Relaxed structures: Pm-3m Sr3BiN(110) on Imma Zn2SnO4(100) [spinel (110)]

3 cells of Sr3BiN(110) on 2 of Zn2SnO4(100), with [1-11] along [001]; the film is strained by −2.3% and −4.0% in the plane and +1.7% along its normal. The learned potential PET-MAD placed the film on the substrate, for up to three pairs of terminations. DFT then relaxed up to 6 Å on each side of the interface, with the rest of the substrate held and the rest of the film rigid, and the same atoms of each slab alone.

The interface (Bi18N18O128Sn32Sr54Zn64), relaxed in r2SCAN+rVV10:
314
Lattice="0 8.6596 0 -12.4719 0 0 0 0 60.48" pbc="T T F"
O -6.434 6.796 6.941
O -0.198 6.796 6.941
O -11.803 1.798 7.135
O -5.567 1.798 7.135
Sn -12.334 8.655 7.574
Sn -6.098 8.655 7.574
Zn -11.736 5.498 7.73
Zn -5.5 5.498 7.73
O -7.718 8.602 8.733
O -1.482 8.602 8.733
Zn -10.824 1.905 8.817
Zn -4.588 1.905 8.817
O -10.816 8.512 8.837
O -4.58 8.512 8.837
O -10.956 4.312 8.858
O -4.72 4.312 8.858
O -7.754 4.628 8.926
O -1.518 4.628 8.926
Zn -7.844 6.718 9.026
Zn -1.608 6.718 9.026
Zn -7.787 1.179 10.235
Zn -1.551 1.179 10.235
O -9.438 2.311 10.169
O -3.202 2.311 10.169
Sn -9.338 4.346 10.221
Sn -3.102 4.346 10.221
O -12.353 2.265 10.288
O -6.117 2.265 10.288
Sn -6.271 4.283 10.34
Sn -0.035 4.283 10.34
O -6.296 6.345 10.371
O -0.06 6.345 10.371
O -9.282 6.373 10.371
O -3.046 6.373 10.371
Zn -10.916 7.447 10.398
Zn -4.68 7.447 10.398
O -10.888 4.298 11.671
O -7.83 4.304 11.713
O -4.652 4.298 11.671
O -1.594 4.304 11.713
Zn -10.901 2.182 11.802
Zn -4.665 2.182 11.802
Zn -7.792 6.451 11.849
Zn -1.556 6.451 11.849
O -10.909 0.047 11.936
O -4.673 0.047 11.936
O -7.799 8.648 11.905
O -1.563 8.648 11.905
Sn -9.354 0 13.303
Sn -6.236 0 13.303
Sn -3.118 0 13.303
Sn 0 0 13.303
O -12.366 2.038 13.303
O -9.46 2.038 13.303
O -6.13 2.038 13.303
O -3.224 2.038 13.303
Zn -7.795 3.108 13.303
Zn -1.559 3.108 13.303
Zn -10.913 5.552 13.303
Zn -4.677 5.552 13.303
O -9.248 6.622 13.303
O -6.341 6.622 13.303
O -3.013 6.622 13.303
O -0.106 6.622 13.303
O -10.913 0.006 14.702
O -4.677 0.006 14.702
O -7.795 8.654 14.702
O -1.559 8.654 14.702
Zn -10.913 2.165 14.799
Zn -4.677 2.165 14.799
Zn -7.795 6.495 14.799
Zn -1.559 6.495 14.799
O -10.913 4.324 14.896
O -7.795 4.335 14.896
O -4.677 4.324 14.896
O -1.559 4.335 14.896
Zn -7.795 1.222 16.295
Zn -1.559 1.222 16.295
O -12.366 2.292 16.295
O -9.46 2.292 16.295
O -6.13 2.292 16.295
O -3.224 2.292 16.295
Sn -9.354 4.33 16.295
Sn -6.236 4.33 16.295
Sn -3.118 4.33 16.295
Sn 0 4.33 16.295
O -9.248 6.368 16.295
O -6.341 6.368 16.295
O -3.013 6.368 16.295
O -0.106 6.368 16.295
Zn -10.913 7.438 16.295
Zn -4.677 7.438 16.295
O -10.913 4.324 17.694
O -7.795 4.335 17.694
O -4.677 4.324 17.694
O -1.559 4.335 17.694
Zn -10.913 2.165 17.791
Zn -4.677 2.165 17.791
Zn -7.795 6.495 17.791
Zn -1.559 6.495 17.791
O -10.913 0.006 17.888
O -4.677 0.006 17.888
O -7.795 8.654 17.888
O -1.559 8.654 17.888
Sn -9.354 0 19.287
Sn -6.236 0 19.287
Sn -3.118 0 19.287
Sn 0 0 19.287
O -12.366 2.038 19.287
O -9.46 2.038 19.287
O -6.13 2.038 19.287
O -3.224 2.038 19.287
Zn -7.795 3.108 19.287
Zn -1.559 3.108 19.287
Zn -10.913 5.552 19.287
Zn -4.677 5.552 19.287
O -9.248 6.622 19.287
O -6.341 6.622 19.287
O -3.013 6.622 19.287
O -0.106 6.622 19.287
O -10.913 0.006 20.687
O -4.677 0.006 20.687
O -7.795 8.654 20.687
O -1.559 8.654 20.687
Zn -10.913 2.165 20.784
Zn -4.677 2.165 20.784
Zn -7.795 6.495 20.784
Zn -1.559 6.495 20.784
O -10.913 4.324 20.88
O -7.795 4.335 20.88
O -4.677 4.324 20.88
O -1.559 4.335 20.88
Zn -7.795 1.222 22.28
Zn -1.559 1.222 22.28
O -12.366 2.292 22.28
O -9.46 2.292 22.28
O -6.13 2.292 22.28
O -3.224 2.292 22.28
Sn -9.354 4.33 22.28
Sn -6.236 4.33 22.28
Sn -3.118 4.33 22.28
Sn 0 4.33 22.28
O -9.248 6.368 22.28
O -6.341 6.368 22.28
O -3.013 6.368 22.28
O -0.106 6.368 22.28
Zn -10.913 7.438 22.28
Zn -4.677 7.438 22.28
O -10.913 4.324 23.679
O -7.795 4.335 23.679
O -4.677 4.324 23.679
O -1.559 4.335 23.679
Zn -10.913 2.165 23.776
Zn -4.677 2.165 23.776
Zn -7.795 6.495 23.776
Zn -1.559 6.495 23.776
O -10.913 0.006 23.873
O -4.677 0.006 23.873
O -7.795 8.654 23.873
O -1.559 8.654 23.873
Sn -9.354 0 25.272
Sn -6.236 0 25.272
Sn -3.118 0 25.272
Sn 0 0 25.272
O -12.366 2.038 25.272
O -9.46 2.038 25.272
O -6.13 2.038 25.272
O -3.224 2.038 25.272
Zn -7.795 3.108 25.272
Zn -1.559 3.108 25.272
Zn -10.913 5.552 25.272
Zn -4.677 5.552 25.272
O -9.248 6.622 25.272
O -6.341 6.622 25.272
O -3.013 6.622 25.272
O -0.106 6.622 25.272
O -10.912 0.001 26.65
O -4.684 0.016 26.671
Zn -4.668 2.357 26.662
Zn -7.787 6.41 26.719
Zn -1.578 6.375 26.695
O -7.776 8.615 26.655
O -1.561 8.622 26.656
Zn -10.938 2.178 26.792
O -10.915 4.333 26.904
O -7.743 4.323 26.901
O -1.563 4.321 26.941
O -4.695 4.444 26.948
Zn -7.532 1.257 28.088
Zn -1.606 1.341 28.077
O -3.262 2.346 28.144
Zn -10.938 7.299 28.102
O -9.325 2.196 28.152
O -12.387 2.284 28.215
O -9.247 6.34 28.154
O -6.013 2.364 28.284
Sn -9.349 4.277 28.295
O -0.148 6.317 28.305
O -2.98 6.413 28.263
Zn -4.654 7.488 28.271
Sn -12.459 4.293 28.371
Sn -6.232 4.418 28.402
Sn -3.113 4.37 28.394
O -6.38 6.479 28.48
Zn -4.64 1.764 29.491
Zn -1.47 7.118 29.47
Zn -9.641 0.969 29.573
Zn -7.982 6.983 29.618
O -10.871 4.12 29.696
O -7.813 4.247 29.66
O -4.676 4.472 29.746
O -11.185 8.402 29.686
O -7.751 0.295 29.839
O -1.496 0.462 29.837
O -1.575 4.134 29.809
O -4.511 8.498 29.995
Sr -12.223 1.982 30.676
O -9.216 6.503 31.025
O -3.637 2.234 31.096
Sn -2.918 0.298 31.24
O -2.342 6.945 31.159
Sr -4.716 6.321 31.369
O -9.895 1.037 31.512
Sn -10.671 7.691 31.526
Zn -7.593 0.967 31.633
Zn -2.602 3.872 31.579
Sr -9.141 4.17 31.661
Sr -5.245 3.044 32.795
Sr -1.185 6.202 33.08
N -3.285 4.68 33.178
N -7.434 1.879 33.256
N -11.514 7.696 33.329
Bi -11.703 3.42 33.748
Bi -7.286 6.188 33.676
Sr -9.649 0.841 33.854
Bi -3.261 0.281 33.982
Sr -6.329 0.335 35.192
Sr -2.194 3.299 35.21
Sr -10.433 6.145 35.217
Sr -0.2 0.374 35.308
Sr -8.164 3.419 35.324
Sr -4.306 5.989 35.255
N -1.143 1.82 37.12
Sr -11.524 3.305 37.122
N -9.409 4.737 37.12
N -5.272 7.611 37.114
Bi -9.444 0.415 37.224
Bi -5.268 3.252 37.226
Sr -7.361 6.219 37.195
Bi -1.134 6.17 37.183
Sr -3.221 0.382 37.281
Sr -6.321 0.399 39.008
Sr -0.085 0.399 39.008
Sr -8.4 3.285 39.008
Sr -2.164 3.285 39.008
Sr -10.478 6.172 39.008
Sr -4.242 6.172 39.008
Sr -9.439 0.399 40.88
Bi -3.203 0.399 40.88
N -7.36 1.842 40.88
Bi -11.518 3.285 40.88
Sr -5.282 3.285 40.88
N -3.203 4.728 40.88
Bi -7.36 6.172 40.88
Sr -1.124 6.172 40.88
N -11.518 7.615 40.88
Sr -6.321 0.399 42.753
Sr -0.085 0.399 42.753
Sr -8.4 3.285 42.753
Sr -2.164 3.285 42.753
Sr -10.478 6.172 42.753
Sr -4.242 6.172 42.753
Bi -9.439 0.399 44.626
Sr -3.203 0.399 44.626
N -1.124 1.842 44.626
Sr -11.518 3.285 44.626
Bi -5.282 3.285 44.626
N -9.439 4.728 44.626
Sr -7.36 6.172 44.626
Bi -1.124 6.172 44.626
N -5.282 7.615 44.626
Sr -6.321 0.399 46.498
Sr -0.085 0.399 46.498
Sr -8.4 3.285 46.498
Sr -2.164 3.285 46.498
Sr -10.478 6.172 46.498
Sr -4.242 6.172 46.498
Sr -9.439 0.399 48.371
Bi -3.203 0.399 48.371
N -7.36 1.842 48.371
Bi -11.518 3.285 48.371
Sr -5.282 3.285 48.371
N -3.203 4.728 48.371
Bi -7.36 6.172 48.371
Sr -1.124 6.172 48.371
N -11.518 7.615 48.371
Sr -6.251 0.305 50.115
Sr -2.094 3.191 50.115
Sr -10.408 6.078 50.115
Sr -0.04 0.354 50.365
Sr -8.355 3.24 50.365
Sr -4.197 6.127 50.365
Bi -9.372 0.336 51.932
Bi -5.215 3.222 51.932
Bi -1.057 6.109 51.932
N -1.254 2.016 52.179
N -9.568 4.902 52.179
N -5.411 7.789 52.179
Sr -3.056 0.188 52.36
Sr -11.371 3.074 52.36
Sr -7.213 5.961 52.36
Sr -6.503 0.671 53.549
Sr -2.346 3.558 53.549
Sr -10.66 6.444 53.549

The interface (Bi18N18O128Sn32Sr54Zn64), relaxed in r2SCAN+rVV10:
314
Lattice="0 8.6596 0 -12.4719 0 0 0 0 60.48" pbc="T T F"
O -7.793 8.449 6.882
O -1.558 8.449 6.882
O -10.913 8.485 6.925
O -4.677 8.485 6.925
Zn -7.793 6.546 7.087
Zn -1.557 6.546 7.087
Sn -12.428 0.073 8.161
Sn -9.396 0.074 8.158
Sn -6.192 0.073 8.161
Sn -3.16 0.074 8.158
O -9.24 6.504 8.305
O -6.348 6.5 8.305
O -3.004 6.504 8.305
O -0.112 6.5 8.305
O -12.393 2.069 8.392
O -9.432 2.07 8.392
O -6.157 2.069 8.392
O -3.196 2.07 8.392
Zn -10.911 5.753 8.674
Zn -4.675 5.753 8.674
Zn -7.793 2.835 8.752
Zn -1.557 2.835 8.752
O -7.794 8.624 9.636
O -1.558 8.624 9.636
Zn -10.911 2.143 9.746
Zn -4.675 2.143 9.746
O -10.912 8.603 9.68
O -4.676 8.603 9.68
Zn -7.796 6.604 9.909
Zn -1.56 6.604 9.909
O -10.912 4.321 9.964
O -4.676 4.321 9.964
O -7.795 4.372 9.964
O -1.559 4.372 9.964
Zn -7.795 1.171 11.275
Zn -1.56 1.171 11.275
O -12.372 2.283 11.338
O -9.457 2.283 11.339
O -6.136 2.283 11.338
O -3.221 2.283 11.339
O -9.263 6.367 11.34
O -6.329 6.367 11.339
O -3.027 6.367 11.34
O -0.093 6.367 11.339
Zn -10.913 7.493 11.31
Zn -4.677 7.493 11.31
Sn -9.352 4.318 11.357
Sn -6.237 4.318 11.355
Sn -3.116 4.318 11.357
Sn -0.002 4.318 11.355
O -10.913 4.324 12.738
O -7.795 4.335 12.738
O -4.677 4.324 12.738
O -1.559 4.335 12.738
Zn -10.913 2.165 12.835
Zn -4.677 2.165 12.835
Zn -7.795 6.495 12.835
Zn -1.559 6.495 12.835
O -10.913 0.006 12.932
O -4.677 0.006 12.932
O -7.795 8.654 12.932
O -1.559 8.654 12.932
Sn -9.354 0 14.332
Sn -6.236 0 14.332
Sn -3.118 0 14.332
Sn 0 0 14.332
O -12.366 2.038 14.332
O -9.46 2.038 14.332
O -6.13 2.038 14.332
O -3.224 2.038 14.332
Zn -7.795 3.108 14.332
Zn -1.559 3.108 14.332
Zn -10.913 5.552 14.332
Zn -4.677 5.552 14.332
O -9.248 6.622 14.332
O -6.341 6.622 14.332
O -3.013 6.622 14.332
O -0.106 6.622 14.332
O -10.913 0.006 15.731
O -4.677 0.006 15.731
O -7.795 8.654 15.731
O -1.559 8.654 15.731
Zn -10.913 2.165 15.828
Zn -4.677 2.165 15.828
Zn -7.795 6.495 15.828
Zn -1.559 6.495 15.828
O -10.913 4.324 15.925
O -7.795 4.335 15.925
O -4.677 4.324 15.925
O -1.559 4.335 15.925
Zn -7.795 1.222 17.324
Zn -1.559 1.222 17.324
O -12.366 2.292 17.324
O -9.46 2.292 17.324
O -6.13 2.292 17.324
O -3.224 2.292 17.324
Sn -9.354 4.33 17.324
Sn -6.236 4.33 17.324
Sn -3.118 4.33 17.324
Sn 0 4.33 17.324
O -9.248 6.368 17.324
O -6.341 6.368 17.324
O -3.013 6.368 17.324
O -0.106 6.368 17.324
Zn -10.913 7.438 17.324
Zn -4.677 7.438 17.324
O -10.913 4.324 18.723
O -7.795 4.335 18.723
O -4.677 4.324 18.723
O -1.559 4.335 18.723
Zn -10.913 2.165 18.82
Zn -4.677 2.165 18.82
Zn -7.795 6.495 18.82
Zn -1.559 6.495 18.82
O -10.913 0.006 18.917
O -4.677 0.006 18.917
O -7.795 8.654 18.917
O -1.559 8.654 18.917
Sn -9.354 0 20.316
Sn -6.236 0 20.316
Sn -3.118 0 20.316
Sn 0 0 20.316
O -12.366 2.038 20.316
O -9.46 2.038 20.316
O -6.13 2.038 20.316
O -3.224 2.038 20.316
Zn -7.795 3.108 20.316
Zn -1.559 3.108 20.316
Zn -10.913 5.552 20.316
Zn -4.677 5.552 20.316
O -9.248 6.622 20.316
O -6.341 6.622 20.316
O -3.013 6.622 20.316
O -0.106 6.622 20.316
O -10.913 0.006 21.715
O -4.677 0.006 21.715
O -7.795 8.654 21.715
O -1.559 8.654 21.715
Zn -10.913 2.165 21.812
Zn -4.677 2.165 21.812
Zn -7.795 6.495 21.812
Zn -1.559 6.495 21.812
O -10.913 4.324 21.909
O -7.795 4.335 21.909
O -4.677 4.324 21.909
O -1.559 4.335 21.909
Zn -7.795 1.222 23.308
Zn -1.559 1.222 23.308
O -12.366 2.292 23.308
O -9.46 2.292 23.308
O -6.13 2.292 23.308
O -3.224 2.292 23.308
Sn -9.354 4.33 23.308
Sn -6.236 4.33 23.308
Sn -3.118 4.33 23.308
Sn 0 4.33 23.308
O -9.248 6.368 23.308
O -6.341 6.368 23.308
O -3.013 6.368 23.308
O -0.106 6.368 23.308
Zn -10.913 7.438 23.308
Zn -4.677 7.438 23.308
O -10.913 4.324 24.707
O -7.795 4.335 24.707
O -4.677 4.324 24.707
O -1.559 4.335 24.707
Zn -10.913 2.165 24.804
Zn -4.677 2.165 24.804
Zn -7.795 6.495 24.804
Zn -1.559 6.495 24.804
O -10.913 0.006 24.901
O -4.677 0.006 24.901
O -7.795 8.654 24.901
O -1.559 8.654 24.901
Sn -3.111 0.008 26.276
Sn 0 0.008 26.278
O -3.212 2.051 26.318
Zn -7.83 3.164 26.264
Zn -1.535 3.159 26.298
Zn -10.902 5.463 26.333
Zn -4.68 5.523 26.277
O -9.254 6.601 26.343
O -3.016 6.627 26.328
O -0.08 6.621 26.343
Sn -9.365 8.637 26.273
Sn -6.238 8.642 26.253
O -12.363 2.041 26.353
O -9.453 2.019 26.399
O -6.176 2.032 26.36
O -6.339 6.61 26.368
O -10.919 0.011 27.696
O -4.684 0.068 27.666
O -7.787 8.603 27.665
O -1.565 8.653 27.7
Zn -4.684 2.218 27.786
Zn -1.548 6.457 27.816
O -7.811 4.275 27.94
O -4.707 4.328 27.905
Zn -7.818 6.493 27.937
Zn -10.921 2.128 27.99
O -10.923 4.309 28.018
O -1.557 4.331 27.954
Zn -7.778 1.592 28.612
Zn -1.526 1.551 28.847
Zn -10.971 7.098 28.816
Zn -4.774 7.239 28.849
O -3.222 2.306 29.286
Sn -6.261 4.336 29.349
Sn -3.138 4.393 29.317
O -9.31 6.352 29.316
O -3.117 6.438 29.279
O -6.122 2.222 29.416
O -12.386 2.308 29.389
Sn -9.355 4.261 29.432
O -6.327 6.385 29.431
O -0.17 6.414 29.35
O -9.359 2.211 29.458
Sn -0.012 4.341 29.483
O -4.68 4.212 30.677
O -7.763 4.32 30.716
O -1.645 4.482 30.722
Zn -4.435 2.105 30.846
O -10.902 4.478 30.798
Sr -1.834 7.003 31.258
Sr -7.448 1.761 31.696
Sr -9.134 6.552 31.787
Sr -5.602 6.061 32.257
Sr -10.696 1.168 32.658
Zn -11.455 4.214 32.685
Sr -2.174 3.71 32.974
Bi -4.196 0.752 33.078
N -8.505 8.606 33.056
N -12.323 2.765 33.596
N -3.864 5.343 33.596
Bi -12.178 6.822 33.69
Bi -8.376 4.027 33.901
Sr -7.295 1.023 35.146
Sr -0.892 1.143 35.208
Sr -2.958 6.806 35.211
Sr -5.166 4.079 35.254
Sr -9.217 6.96 35.318
Sr -11.354 3.921 35.592
N -1.958 8.399 37.139
Sr -4.074 1.117 37.165
N -6.122 2.539 37.162
Sr -8.186 4.016 37.247
Sr -12.354 6.941 37.203
Bi -10.287 1.113 37.323
Bi -1.995 3.996 37.286
N -10.274 5.514 37.268
Bi -6.115 6.925 37.279
Sr -7.164 1.14 39.069
Sr -0.928 1.14 39.069
Sr -11.321 4.027 39.069
Sr -5.085 4.027 39.069
Sr -9.242 6.913 39.069
Sr -3.006 6.913 39.069
Sr -10.282 1.14 40.942
Bi -4.046 1.14 40.942
N -12.36 2.583 40.942
Bi -8.203 4.027 40.942
Sr -1.967 4.027 40.942
N -4.046 5.47 40.942
Bi -12.36 6.913 40.942
Sr -6.124 6.913 40.942
N -8.203 8.357 40.942
Sr -7.164 1.14 42.814
Sr -0.928 1.14 42.814
Sr -11.321 4.027 42.814
Sr -5.085 4.027 42.814
Sr -9.242 6.913 42.814
Sr -3.006 6.913 42.814
Bi -10.282 1.14 44.687
Sr -4.046 1.14 44.687
N -6.124 2.583 44.687
Sr -8.203 4.027 44.687
Bi -1.967 4.027 44.687
N -10.282 5.47 44.687
Sr -12.36 6.913 44.687
Bi -6.124 6.913 44.687
N -1.967 8.357 44.687
Sr -7.164 1.14 46.559
Sr -0.928 1.14 46.559
Sr -11.321 4.027 46.559
Sr -5.085 4.027 46.559
Sr -9.242 6.913 46.559
Sr -3.006 6.913 46.559
Sr -10.282 1.14 48.432
Bi -4.046 1.14 48.432
N -12.36 2.583 48.432
Bi -8.203 4.027 48.432
Sr -1.967 4.027 48.432
N -4.046 5.47 48.432
Bi -12.36 6.913 48.432
Sr -6.124 6.913 48.432
N -8.203 8.357 48.432
Sr -0.998 1.046 50.176
Sr -5.155 3.933 50.176
Sr -9.312 6.819 50.176
Sr -7.208 1.095 50.427
Sr -11.366 3.982 50.427
Sr -3.051 6.868 50.427
Bi -10.349 1.077 51.993
Bi -2.034 3.964 51.993
Bi -6.191 6.85 51.993
N -5.995 2.757 52.24
N -10.152 5.644 52.24
N -1.838 8.531 52.24
Sr -4.193 0.929 52.421
Sr -8.35 3.816 52.421
Sr -0.035 6.702 52.421
Sr -0.746 1.413 53.61
Sr -4.903 4.3 53.61
Sr -9.06 7.186 53.61
